Relaxed surfaces of Co2HfAl (Fm-3m)

Miller indices refer to the conventional cell with roughly a = 6.0 Å. A slab's termination, or an adsorbate's site, needn't be the most stable one. Unless it was free, the lattice is the bulk crystal's, which may come from another functional.

A (110) slab (6 Al, 12 Co and 6 Hf atoms), relaxed in r2SCAN:
24
Lattice="4.3063 0 0 0 5.9057 0 0 0 25.7657" pbc="T T F"
Hf 0 0 7.467
Al 0 2.953 7.526
Co 2.153 1.559 7.577
Co 2.153 4.347 7.577
Al 2.153 0 9.606
Co 0 1.447 9.629
Co 0 4.459 9.629
Hf 2.153 2.953 9.684
Hf 0 0 11.8
Co 2.153 1.47 11.81
Al 0 2.953 11.812
Co 2.153 4.436 11.81
Al 2.153 0 13.953
Co 0 1.483 13.955
Hf 2.153 2.953 13.966
Co 0 4.423 13.955
Hf 0 0 16.081
Co 2.153 1.506 16.137
Co 2.153 4.4 16.137
Al 0 2.953 16.16
Al 2.153 0 18.239
Co 0 1.394 18.189
Co 0 4.512 18.188
Hf 2.153 2.953 18.299

A (331) slab (16 Al, 32 Co and 16 Hf atoms, net moment 0.4 μB), relaxed in r2SCAN:
64
Lattice="4.3063 0 0 0 18.2331 0 0 0 26.1585" pbc="T T F"
Hf 0 18.107 7.649
Co 2.153 1.436 7.978
Co 0 10.65 7.999
Al 0 2.823 8.237
Al 2.153 11.996 8.331
Co 2.153 4.183 8.598
Co 0 13.363 8.586
Hf 2.153 14.917 8.818
Hf 0 5.727 8.851
Co 2.153 7.234 9.292
Co 0 16.32 9.316
Al 0 8.622 9.614
Al 2.153 17.713 9.604
Co 0 0.887 9.931
Co 2.153 10.001 9.859
Hf 2.153 2.348 10.327
Hf 0 11.472 10.327
Co 0 3.824 10.62
Co 2.153 12.972 10.64
Al 2.153 5.24 10.929
Al 0 14.347 10.947
Co 0 6.637 11.291
Co 2.153 15.757 11.284
Hf 2.153 8.093 11.683
Hf 0 17.203 11.698
Co 2.153 0.407 12.046
Co 0 9.513 12.051
Al 0 1.854 12.398
Al 2.153 10.97 12.367
Co 2.153 3.3 12.734
Co 0 12.419 12.748
Hf 0 4.72 13.071
Hf 2.153 13.84 13.087
Co 2.153 6.141 13.41
Co 0 15.26 13.424
Al 0 7.589 13.791
Al 2.153 16.706 13.761
Co 2.153 9.047 14.108
Co 0 18.153 14.112
Hf 2.153 1.357 14.461
Hf 0 10.467 14.476
Co 0 2.803 14.874
Co 2.153 11.923 14.868
Al 2.153 4.212 15.211
Al 0 13.32 15.229
Co 0 5.588 15.518
Co 2.153 14.736 15.538
Hf 2.153 7.088 15.831
Hf 0 16.212 15.831
Co 2.153 17.673 16.227
Co 0 8.559 16.299
Al 2.153 9.938 16.544
Al 0 0.846 16.555
Co 2.153 2.24 16.843
Co 0 11.326 16.866
Hf 0 3.642 17.341
Hf 2.153 12.832 17.308
Co 2.153 5.197 17.572
Co 0 14.377 17.561
Al 0 6.564 17.828
Al 2.153 15.737 17.922
Co 2.153 7.91 18.159
Co 0 17.123 18.181
Hf 2.153 0.452 18.509

A (111) slab (6 Al, 12 Co and 6 Hf atoms), relaxed in r2SCAN with the first 8 atoms held:
24
Lattice="4.3063 0 0 0 7.309 0 0 0 24.5686" pbc="T T F"
Hf 0 2.235 10.979
Hf 2.153 5.889 10.979
Co 2.153 3.428 11.849
Co 0 7.082 11.849
Al 2.153 0.966 12.719
Al 0 4.621 12.719
Co 0 2.159 13.589
Co 2.153 5.814 13.589
Hf 2.153 1.054 7.575
Hf 0 4.708 7.575
Co 0 2.281 8.455
Co 2.153 5.935 8.455
Al 2.153 3.484 9.202
Al 0 7.139 9.202
Co 2.153 1.044 10.06
Co 0 4.698 10.06
Hf 2.153 3.358 14.461
Hf 0 7.012 14.461
Co 2.153 0.871 15.446
Co 0 4.526 15.446
Al 0 2.107 16.118
Al 2.153 5.761 16.118
Co 2.153 3.27 16.909
Co 0 6.925 16.909

A (221) slab (12 Al, 24 Co and 12 Hf atoms, net moment 0.2 μB), relaxed in r2SCAN:
48
Lattice="4.3063 0 0 0 12.572 0 0 0 27.1373" pbc="T T F"
Co 0 10.515 7.661
Hf 0 5.406 8.13
Al 2.153 11.825 8.132
Co 0 0.583 8.532
Co 2.153 6.941 8.599
Hf 2.153 2.106 8.939
Al 0 8.313 9.047
Co 2.153 9.669 9.438
Co 0 3.451 9.59
Al 2.153 4.805 10.032
Hf 0 11.084 10.058
Co 0 6.169 10.504
Co 2.153 12.544 10.531
Al 0 1.308 10.99
Hf 2.153 7.578 11.044
Co 2.153 2.676 11.482
Co 0 8.946 11.557
Al 2.153 10.361 12.034
Hf 0 4.065 12.058
Co 2.153 5.456 12.565
Co 0 11.752 12.57
Hf 2.153 0.569 13.058
Al 0 6.843 13.079
Co 0 1.947 13.566
Co 2.153 8.236 13.571
Al 2.153 3.341 14.059
Hf 0 9.615 14.079
Co 0 4.727 14.572
Co 2.153 11.004 14.568
Hf 2.153 6.118 15.08
Al 0 12.395 15.103
Co 2.153 1.237 15.581
Co 0 7.508 15.656
Hf 0 2.606 16.093
Al 2.153 8.876 16.147
Co 2.153 4.014 16.633
Co 0 10.212 16.606
Al 0 5.379 17.106
Hf 2.153 11.672 17.079
Co 2.153 6.732 17.547
Co 0 0.515 17.699
Al 2.153 1.871 18.091
Hf 0 8.077 18.198
Co 0 3.242 18.538
Co 2.153 9.6 18.605
Hf 2.153 4.778 19.007
Al 0 10.931 19.006
Co 2.153 12.241 19.476
